Relaxed structures from a DFT study of interstitial H at the Σ5 (210)[001] symmetric tilt grain boundary in L12 Al3Sc

They can include metastable forms and reference structures, such as a clean host or a free molecule. Learned potentials proposed many of the starting structures, and made any amorphous part.

A periodic cell (Al126HSc42), relaxed in r2SCAN with the first 24 atoms held:
169
Lattice="12.2598 0 0 0 9.1379 0 0 0 26.415" pbc="T T T"
Al 2.043 1.541 0.216
Al 6.13 1.541 0.216
Al 10.217 1.541 0.216
Sc 0 8.482 0.871
Sc 4.087 8.482 0.871
Sc 8.173 8.482 0.871
Al 2.043 4.019 1.262
Al 6.13 4.019 1.262
Al 10.217 4.019 1.262
Al 0 2.273 1.929
Al 4.087 2.273 1.929
Al 8.173 2.273 1.929
Al 0 6.841 24.487
Al 4.087 6.841 24.487
Al 8.173 6.841 24.487
Al 2.043 8.588 25.153
Al 6.13 8.588 25.153
Al 10.217 8.588 25.153
Sc 0 3.913 25.544
Sc 4.087 3.913 25.544
Sc 8.173 3.913 25.544
Al 2.043 6.11 26.199
Al 6.13 6.11 26.199
Al 10.217 6.11 26.199
Al 2.046 6.923 2.253
Al 6.132 6.923 2.253
Al 10.218 6.924 2.253
Al 2.044 0.463 2.857
Al 6.131 0.462 2.858
Al 10.216 0.462 2.858
Sc 0 5.028 2.971
Sc 4.087 5.027 2.971
Sc 8.174 5.026 2.972
Al 0 7.795 3.825
Al 4.087 7.795 3.826
Al 8.173 7.794 3.827
Al 2.041 3.2 3.88
Al 6.129 3.2 3.88
Al 10.214 3.201 3.88
Sc 4.087 1.388 4.739
Sc 8.172 1.386 4.742
Sc 12.257 1.387 4.739
Al 2.043 5.925 4.809
Al 6.131 5.926 4.81
Al 10.215 5.926 4.81
Al 2.042 8.69 5.64
Al 6.13 8.687 5.646
Al 10.214 8.688 5.646
Al 4.085 4.111 5.702
Al 8.171 4.112 5.706
Al 12.258 4.111 5.702
Al 2.042 2.283 6.596
Al 6.131 2.285 6.6
Al 10.213 2.285 6.601
Sc 4.089 6.853 6.599
Sc 8.172 6.854 6.603
Sc 12.255 6.854 6.599
Al 4.092 0.462 7.488
Al 8.173 0.46 7.499
Al 12.254 0.462 7.487
Al 2.043 5.022 7.548
Al 6.131 5.019 7.555
Al 10.214 5.02 7.555
Al 2.042 7.807 8.349
Al 6.132 7.78 8.394
Al 10.212 7.78 8.394
Sc 4.088 3.183 8.455
Sc 8.172 3.185 8.462
Sc 12.257 3.184 8.455
Al 2.043 1.373 9.314
Al 6.133 1.372 9.321
Al 10.213 1.373 9.321
Al -0.001 5.91 9.374
Al 4.085 5.91 9.374
Al 8.171 5.914 9.383
Sc 4.088 8.681 10.218
Sc 8.171 8.683 10.237
Sc 12.254 8.681 10.218
Al 2.041 4.098 10.317
Al 6.124 4.108 10.346
Al 10.219 4.107 10.347
Al 2.04 6.852 10.887
Al 6.123 6.783 10.959
Al 10.217 6.783 10.958
Al 0.001 2.293 11.274
Al 4.08 2.293 11.275
Al 8.171 2.301 11.281
Al 2.042 0.531 11.926
Al 6.123 0.563 11.939
Al 10.221 0.563 11.939
Sc 0.036 5.216 12.321
Sc 4.049 5.215 12.322
Sc 8.173 5.222 12.334
H 2.039 6.062 12.513
Al 2.038 3.017 12.991
Al 6.121 3.036 12.993
Al 10.216 3.036 12.992
Al 6.129 7.614 13.426
Al 10.219 7.614 13.425
Al 2.044 7.684 13.525
Sc 0.008 0.683 14.084
Sc 4.078 0.684 14.083
Sc 8.173 0.68 14.075
Al 2.044 5.112 14.525
Al 6.122 5.141 14.463
Al 10.226 5.141 14.463
Al 0.007 6.877 15.14
Al 4.078 6.876 15.139
Al 8.172 6.881 15.127
Al 2.044 2.248 15.471
Al 6.13 2.231 15.464
Al 10.218 2.231 15.464
Al 2.046 8.716 16.106
Al 6.13 8.695 16.068
Al 10.221 8.696 16.069
Sc 4.093 4.128 16.199
Sc 8.173 4.13 16.178
Sc 12.254 4.128 16.199
Al -0.001 1.362 17.044
Al 4.088 1.361 17.044
Al 8.174 1.359 17.036
Al 2.045 5.952 17.116
Al 6.134 5.952 17.091
Al 10.216 5.952 17.091
Al 2.043 3.226 18.035
Al 6.134 3.224 18.024
Al 10.213 3.225 18.024
Sc 4.089 7.767 17.957
Sc 8.173 7.765 17.951
Sc 12.258 7.766 17.958
Al 2.043 0.467 18.866
Al 6.132 0.465 18.858
Al 10.215 0.465 18.859
Al 4.088 5.038 18.924
Al 8.173 5.037 18.916
Al 12.258 5.038 18.924
Sc 4.089 2.295 19.818
Sc 8.173 2.295 19.814
Sc 12.257 2.295 19.818
Al 2.043 6.863 19.818
Al 6.132 6.863 19.814
Al 10.214 6.863 19.814
Al -0.001 8.689 20.713
Al 4.088 8.689 20.713
Al 8.174 8.688 20.71
Al 2.043 4.125 20.772
Al 6.131 4.125 20.77
Al 10.215 4.125 20.77
Al 2.043 1.364 21.608
Al 6.131 1.363 21.606
Al 10.215 1.363 21.606
Sc 4.088 5.961 21.675
Sc 8.173 5.96 21.673
Sc 12.257 5.961 21.675
Al 2.041 7.774 22.536
Al 6.129 7.774 22.535
Al 10.214 7.774 22.535
Al -0.001 3.229 22.59
Al 4.087 3.229 22.59
Al 8.173 3.229 22.589
Sc -0.001 0.46 23.443
Sc 4.087 0.46 23.444
Sc 8.173 0.46 23.443
Al 2.04 5.031 23.557
Al 6.128 5.032 23.556
Al 10.213 5.032 23.556
Al 2.042 2.358 24.163
Al 6.13 2.358 24.163
Al 10.216 2.358 24.163

A slab (Al126HSc42), relaxed in r2SCAN with the first 24 atoms held:
169
Lattice="12.2598 0 0 0 9.1379 0 0 0 38.92" pbc="T T F"
Al 0.001 6.84 17.536
Al 4.088 6.84 17.536
Al 8.174 6.84 17.536
Al 2.044 8.568 18.208
Al 6.131 8.568 18.208
Al 10.217 8.568 18.208
Sc 0.001 3.914 18.576
Sc 4.088 3.914 18.576
Sc 8.174 3.914 18.576
Al 2.044 6.105 19.265
Al 6.131 6.105 19.265
Al 10.217 6.105 19.265
Al 2.044 1.536 19.653
Al 6.131 1.536 19.653
Al 10.217 1.536 19.653
Sc 0.001 8.483 20.342
Sc 4.088 8.483 20.342
Sc 8.174 8.483 20.342
Al 2.044 3.999 20.71
Al 6.131 3.999 20.71
Al 10.217 3.999 20.71
Al 0.001 2.271 21.382
Al 4.088 2.271 21.382
Al 8.174 2.271 21.382
Al 2.037 7.633 6.526
Al 6.086 7.739 6.486
Al 10.246 7.739 6.486
H 2.044 1.438 6.824
Sc 0.105 0.483 7.264
Sc 3.972 0.482 7.267
Sc 8.167 0.463 7.263
Al 2.034 5.116 7.496
Al 6.107 5.142 7.472
Al 10.225 5.143 7.471
Al 4.078 6.812 8.143
Al 8.167 6.816 8.075
Al 12.256 6.814 8.144
Al 6.112 2.305 8.253
Al 10.227 2.305 8.251
Al 2.039 2.382 8.305
Al 6.103 8.673 9.104
Al 10.233 8.673 9.104
Sc 8.168 4.134 9.218
Al 2.038 8.634 9.172
Sc 4.083 4.131 9.254
Sc 12.253 4.13 9.253
Al 0.011 1.373 10.028
Al 4.066 1.373 10.028
Al 8.169 1.381 10.019
Al 2.039 5.967 10.129
Al 6.127 5.97 10.12
Al 10.209 5.97 10.12
Al 6.131 3.197 11.006
Al 10.208 3.197 11.006
Sc 4.089 7.787 11.037
Sc 8.168 7.795 11.002
Sc 12.249 7.787 11.037
Al 2.039 3.225 11.055
Al 2.04 0.47 11.919
Al 6.13 0.478 11.9
Al 10.209 0.478 11.9
Al 8.169 5.048 11.942
Al 4.092 5.049 11.961
Al 12.246 5.049 11.961
Sc 4.087 2.299 12.834
Sc 8.17 2.299 12.83
Sc 12.252 2.299 12.834
Al 2.04 6.861 12.867
Al 6.133 6.868 12.857
Al 10.207 6.868 12.856
Al 2.04 4.13 13.8
Al 6.129 4.129 13.795
Al 10.212 4.129 13.794
Al 4.086 8.697 13.77
Al 8.169 8.697 13.76
Al 12.254 8.698 13.77
Al 2.039 1.37 14.646
Al 6.13 1.371 14.643
Al 10.21 1.372 14.643
Sc 4.086 5.966 14.722
Sc 8.17 5.965 14.719
Sc 12.255 5.965 14.722
Al 0 3.233 15.617
Al 4.084 3.233 15.618
Al 8.172 3.233 15.617
Al 2.04 7.782 15.587
Al 6.129 7.782 15.587
Al 10.211 7.782 15.587
Sc 4.088 0.469 16.506
Sc 8.173 0.469 16.507
Sc 12.258 0.468 16.506
Al 2.042 5.037 16.598
Al 6.13 5.038 16.596
Al 10.214 5.038 16.596
Al 2.043 2.369 17.193
Al 6.13 2.371 17.191
Al 10.216 2.37 17.191
Al 2.043 6.938 21.726
Al 6.13 6.939 21.726
Al 10.217 6.939 21.726
Al 2.042 0.468 22.322
Al 6.129 0.468 22.322
Al 10.215 0.468 22.322
Sc 0 5.036 22.412
Sc 4.087 5.036 22.412
Sc 8.173 5.037 22.412
Al 2.041 3.212 23.332
Al 6.128 3.212 23.332
Al 10.214 3.212 23.332
Al -0.001 7.801 23.299
Al 4.086 7.801 23.299
Al 8.172 7.801 23.299
Sc 4.085 1.396 24.198
Sc 8.171 1.396 24.198
Sc 12.258 1.396 24.198
Al 2.04 5.939 24.274
Al 6.127 5.939 24.274
Al 10.214 5.939 24.274
Al 2.041 8.698 25.119
Al 6.128 8.698 25.119
Al 10.215 8.698 25.119
Al 4.084 4.127 25.153
Al 8.17 4.127 25.153
Al 12.257 4.127 25.153
Al 2.041 2.298 26.06
Al 6.128 2.298 26.06
Al 10.214 2.298 26.06
Sc 4.084 6.869 26.08
Sc 8.171 6.869 26.08
Sc 12.257 6.869 26.081
Al 4.083 0.478 26.967
Al 8.17 0.478 26.967
Al 12.257 0.478 26.967
Al 2.041 5.046 27.013
Al 6.127 5.046 27.013
Al 10.214 5.046 27.013
Sc 4.083 3.22 27.901
Sc 8.17 3.22 27.901
Sc 12.256 3.22 27.901
Al 2.04 7.768 27.905
Al 6.127 7.768 27.904
Al 10.214 7.768 27.904
Al 2.039 1.397 28.792
Al 6.126 1.397 28.792
Al 10.213 1.397 28.792
Al 4.083 5.948 28.882
Al 8.17 5.948 28.882
Al 12.257 5.948 28.882
Sc 4.083 8.7 29.68
Sc 8.17 8.7 29.68
Sc 12.256 8.7 29.68
Al 2.04 4.09 29.8
Al 6.127 4.09 29.8
Al 10.213 4.09 29.8
Al 2.041 6.879 30.652
Al 6.128 6.879 30.652
Al 10.214 6.879 30.652
Al 4.082 2.243 30.807
Al 8.169 2.243 30.808
Al 12.256 2.243 30.808
Al 2.038 0.565 31.44
Al 6.124 0.565 31.44
Al 10.211 0.564 31.44
Sc 4.083 5.034 31.647
Sc 8.169 5.034 31.647
Sc 12.256 5.034 31.647
Al 2.038 3.151 32.428
Al 6.125 3.151 32.428
Al 10.211 3.151 32.428

A slab (Al126HSc42), relaxed in r2SCAN with the first 24 atoms held:
169
Lattice="12.2598 0 0 0 9.1379 0 0 0 38.92" pbc="T T F"
Al 0.001 6.84 17.536
Al 4.088 6.84 17.536
Al 8.174 6.84 17.536
Al 2.044 8.568 18.208
Al 6.131 8.568 18.208
Al 10.217 8.568 18.208
Sc 0.001 3.914 18.576
Sc 4.088 3.914 18.576
Sc 8.174 3.914 18.576
Al 2.044 6.105 19.265
Al 6.131 6.105 19.265
Al 10.217 6.105 19.265
Al 2.044 1.536 19.653
Al 6.131 1.536 19.653
Al 10.217 1.536 19.653
Sc 0.001 8.483 20.342
Sc 4.088 8.483 20.342
Sc 8.174 8.483 20.342
Al 2.044 3.999 20.71
Al 6.131 3.999 20.71
Al 10.217 3.999 20.71
Al 0.001 2.271 21.382
Al 4.088 2.271 21.382
Al 8.174 2.271 21.382
Al 2.038 7.721 6.491
Al 6.124 7.721 6.491
Al 10.211 7.721 6.491
Sc 4.082 0.465 7.272
Sc 8.169 0.465 7.272
Sc 12.256 0.465 7.272
Al 2.037 5.134 7.478
Al 6.124 5.134 7.478
Al 10.21 5.134 7.478
Al 4.082 6.812 8.111
Al 8.169 6.812 8.111
Al 12.255 6.812 8.111
Al 2.041 2.311 8.267
Al 6.128 2.311 8.267
Al 10.214 2.311 8.267
Al 2.04 8.659 9.119
Al 6.126 8.659 9.119
Al 10.213 8.659 9.119
Sc 4.083 4.131 9.238
Sc 8.169 4.131 9.238
Sc 12.256 4.131 9.238
Al 4.083 1.379 10.037
Al 8.17 1.379 10.037
Al 12.256 1.379 10.037
Al 2.039 5.967 10.127
Al 6.126 5.967 10.127
Al 10.212 5.967 10.127
Al 2.04 3.2 11.014
Al 6.127 3.2 11.014
Al 10.213 3.2 11.014
Sc 4.083 7.79 11.017
Sc 8.169 7.79 11.017
Sc 12.256 7.79 11.018
Al 2.041 0.478 11.906
Al 6.127 0.478 11.906
Al 10.214 0.478 11.906
Al 4.083 5.047 11.951
Al 8.17 5.047 11.951
Al 12.256 5.047 11.952
Sc 4.084 2.3 12.838
Sc 8.17 2.3 12.838
Sc 12.257 2.3 12.838
Al 2.041 6.867 12.859
Al 6.128 6.867 12.858
Al 10.214 6.867 12.858
Al 2.041 4.129 13.799
Al 6.128 4.13 13.799
Al 10.214 4.13 13.799
Al 4.084 8.696 13.765
Al 8.17 8.696 13.765
Al 12.257 8.696 13.765
Al 2.04 1.37 14.645
Al 6.127 1.37 14.644
Al 10.213 1.37 14.644
Sc 4.084 5.965 14.72
Sc 8.171 5.965 14.72
Sc 12.257 5.965 14.72
Al -0.001 3.233 15.619
Al 4.086 3.233 15.619
Al 8.172 3.233 15.619
Al 2.041 7.781 15.586
Al 6.127 7.781 15.586
Al 10.214 7.781 15.586
Sc 0 0.467 16.507
Sc 4.086 0.467 16.507
Sc 8.173 0.467 16.506
Al 2.042 5.038 16.596
Al 6.129 5.038 16.596
Al 10.216 5.037 16.596
Al 2.043 2.37 17.192
Al 6.13 2.37 17.192
Al 10.217 2.37 17.192
Al 2.043 6.94 21.726
Al 6.13 6.941 21.726
Al 10.217 6.94 21.726
Al 2.042 0.469 22.323
Al 6.129 0.47 22.323
Al 10.216 0.469 22.323
Sc 0 5.037 22.411
Sc 4.086 5.038 22.41
Sc 8.174 5.038 22.41
Al 2.041 3.213 23.332
Al 6.128 3.214 23.331
Al 10.214 3.213 23.332
Al -0.001 7.802 23.3
Al 4.085 7.804 23.299
Al 8.174 7.803 23.299
Sc 4.084 1.397 24.201
Sc 8.172 1.397 24.201
Sc 12.258 1.396 24.199
Al 2.039 5.94 24.273
Al 6.127 5.941 24.27
Al 10.215 5.94 24.273
Al 4.082 4.13 25.147
Al 8.172 4.13 25.147
Al 2.039 8.697 25.121
Al 6.128 8.699 25.118
Al 10.217 8.697 25.121
Al 12.257 4.126 25.154
Al 2.036 2.296 26.06
Al 6.128 2.3 26.058
Al 10.219 2.296 26.06
Sc 4.082 6.873 26.079
Sc 8.173 6.873 26.079
Sc 12.257 6.865 26.084
Al 4.078 0.479 26.969
Al 8.175 0.479 26.969
Al 12.257 0.474 26.975
Al 2.039 5.045 27.011
Al 6.127 5.045 26.992
Al 10.216 5.045 27.011
Sc 4.075 3.218 27.887
Sc 8.177 3.218 27.887
Sc 12.257 3.221 27.908
Al 2.034 7.764 27.908
Al 6.127 7.764 27.904
Al 10.22 7.764 27.908
Al 2.031 1.39 28.794
Al 6.126 1.404 28.82
Al 10.221 1.391 28.794
Al 4.079 5.942 28.87
Al 8.174 5.942 28.87
Al 12.257 5.944 28.89
Al 6.126 4.109 29.719
Sc 4.072 8.689 29.675
Sc 8.181 8.689 29.675
Sc 12.257 8.688 29.701
Al 2.047 4.085 29.806
Al 10.206 4.085 29.806
Al 6.127 6.876 30.625
Al 2.053 6.858 30.665
Al 10.202 6.858 30.665
Al 4.045 2.223 30.763
Al 8.205 2.223 30.763
Al 12.255 2.239 30.828
Al 6.123 0.453 31.462
Al 2.041 0.553 31.457
Al 10.208 0.553 31.455
Sc 4.153 5.012 31.638
Sc 8.098 5.012 31.638
Sc 12.255 5.031 31.649
Al 6.123 2.971 32.233
Al 2.056 3.155 32.434
Al 10.191 3.156 32.433
H 6.12 4.54 32.907

A slab (Al126HSc42), relaxed in r2SCAN with the first 24 atoms held:
169
Lattice="12.2598 0 0 0 9.1379 0 0 0 38.92" pbc="T T F"
Al 0.001 6.84 17.536
Al 4.088 6.84 17.536
Al 8.174 6.84 17.536
Al 2.044 8.568 18.208
Al 6.131 8.568 18.208
Al 10.217 8.568 18.208
Sc 0.001 3.914 18.576
Sc 4.088 3.914 18.576
Sc 8.174 3.914 18.576
Al 2.044 6.105 19.265
Al 6.131 6.105 19.265
Al 10.217 6.105 19.265
Al 2.044 1.536 19.653
Al 6.131 1.536 19.653
Al 10.217 1.536 19.653
Sc 0.001 8.483 20.342
Sc 4.088 8.483 20.342
Sc 8.174 8.483 20.342
Al 2.044 3.999 20.71
Al 6.131 3.999 20.71
Al 10.217 3.999 20.71
Al 0.001 2.271 21.382
Al 4.088 2.271 21.382
Al 8.174 2.271 21.382
Al 2.039 7.724 6.491
Al 6.126 7.724 6.491
Al 10.212 7.724 6.491
Sc 4.084 0.467 7.272
Sc 8.17 0.468 7.272
Sc 12.257 0.467 7.272
Al 2.038 5.136 7.478
Al 6.125 5.136 7.478
Al 10.212 5.137 7.478
Al 4.083 6.814 8.111
Al 8.17 6.815 8.111
Al 12.257 6.814 8.111
Al 2.042 2.313 8.267
Al 6.128 2.313 8.267
Al 10.215 2.313 8.267
Al 2.041 8.661 9.119
Al 6.127 8.661 9.119
Al 10.214 8.661 9.119
Sc 4.084 4.133 9.238
Sc 8.171 4.133 9.238
Sc 12.257 4.133 9.238
Al 4.084 1.382 10.037
Al 8.171 1.382 10.037
Al 12.257 1.382 10.037
Al 2.04 5.969 10.127
Al 6.127 5.969 10.127
Al 10.213 5.969 10.127
Al 2.041 3.202 11.014
Al 6.128 3.202 11.014
Al 10.214 3.202 11.014
Sc 4.084 7.792 11.017
Sc 8.171 7.792 11.017
Sc 12.257 7.792 11.018
Al 2.042 0.48 11.905
Al 6.128 0.48 11.905
Al 10.215 0.48 11.905
Al 4.084 5.049 11.951
Al 8.171 5.049 11.951
Al 12.257 5.049 11.951
Sc 4.085 2.302 12.838
Sc 8.171 2.302 12.838
Sc 12.258 2.302 12.838
Al 2.042 6.869 12.858
Al 6.128 6.869 12.858
Al 10.215 6.869 12.858
Al 2.042 4.131 13.799
Al 6.128 4.131 13.799
Al 10.215 4.131 13.799
Al 4.084 8.698 13.765
Al 8.171 8.698 13.765
Al 12.258 8.698 13.765
Al 2.041 1.372 14.644
Al 6.127 1.372 14.644
Al 10.214 1.372 14.644
Sc 4.085 5.966 14.72
Sc 8.171 5.966 14.72
Sc 12.258 5.966 14.72
Al 0 3.234 15.618
Al 4.086 3.233 15.618
Al 8.173 3.233 15.619
Al 2.041 7.782 15.586
Al 6.128 7.783 15.586
Al 10.214 7.783 15.586
Sc 0 0.468 16.507
Sc 4.087 0.468 16.506
Sc 8.173 0.468 16.507
Al 2.043 5.038 16.596
Al 6.129 5.038 16.596
Al 10.216 5.038 16.596
Al 2.044 2.371 17.192
Al 6.13 2.371 17.192
Al 10.217 2.371 17.192
Al 2.043 6.939 21.726
Al 6.131 6.938 21.726
Al 10.216 6.937 21.726
Al 2.042 0.47 22.321
Al 6.13 0.467 22.323
Al 10.215 0.467 22.323
Sc 0 5.036 22.415
Sc 4.086 5.036 22.415
Sc 8.173 5.035 22.414
Al 2.041 3.211 23.332
Al 6.129 3.213 23.335
Al 10.213 3.213 23.336
Al 4.087 7.802 23.299
Al 8.172 7.8 23.302
Al 12.258 7.803 23.299
Sc 4.087 1.397 24.194
Sc 8.171 1.395 24.201
Sc 12.255 1.397 24.194
Al 2.04 5.943 24.275
Al 6.128 5.938 24.277
Al 10.213 5.938 24.277
Al 2.041 8.703 25.121
Al 6.128 8.698 25.123
Al 10.215 8.698 25.122
Al 0.001 4.128 25.157
Al 4.08 4.127 25.157
Al 8.17 4.125 25.157
Al 2.041 2.294 26.063
Al 6.128 2.295 26.064
Al 10.214 2.295 26.064
Sc 4.084 6.874 26.078
Sc 8.171 6.866 26.084
Sc 12.257 6.874 26.079
Al 4.088 0.478 26.964
Al 8.17 0.474 26.974
Al 12.252 0.478 26.965
Al 6.127 5.044 27.014
Al 10.215 5.044 27.015
Al 2.041 5.051 27.02
Sc 0 3.219 27.902
Sc 4.08 3.218 27.901
Sc 8.17 3.215 27.913
Al 2.041 7.774 27.91
Al 6.126 7.763 27.91
Al 10.215 7.762 27.911
Al 2.04 1.401 28.785
Al 6.124 1.393 28.804
Al 10.216 1.393 28.804
Al 4.087 5.947 28.876
Al 8.17 5.942 28.889
Al 12.253 5.946 28.877
Sc 0.003 8.69 29.687
Sc 4.076 8.691 29.686
Sc 8.17 8.693 29.69
Al 2.041 4.083 29.774
Al 6.123 4.077 29.807
Al 10.216 4.077 29.807
Al 2.042 6.854 30.656
Al 6.124 6.868 30.657
Al 10.219 6.867 30.657
Al 0.008 2.241 30.753
Al 4.073 2.241 30.75
Al 8.17 2.227 30.832
Al 2.039 0.527 31.5
Al 6.109 0.557 31.458
Al 10.228 0.556 31.459
Sc 0.014 5.003 31.643
Sc 4.066 5.004 31.642
Sc 8.169 5.021 31.65
Al 6.104 3.127 32.434
Al 10.233 3.126 32.434
Al 2.039 3.088 32.483
H 2.045 1.351 33.048
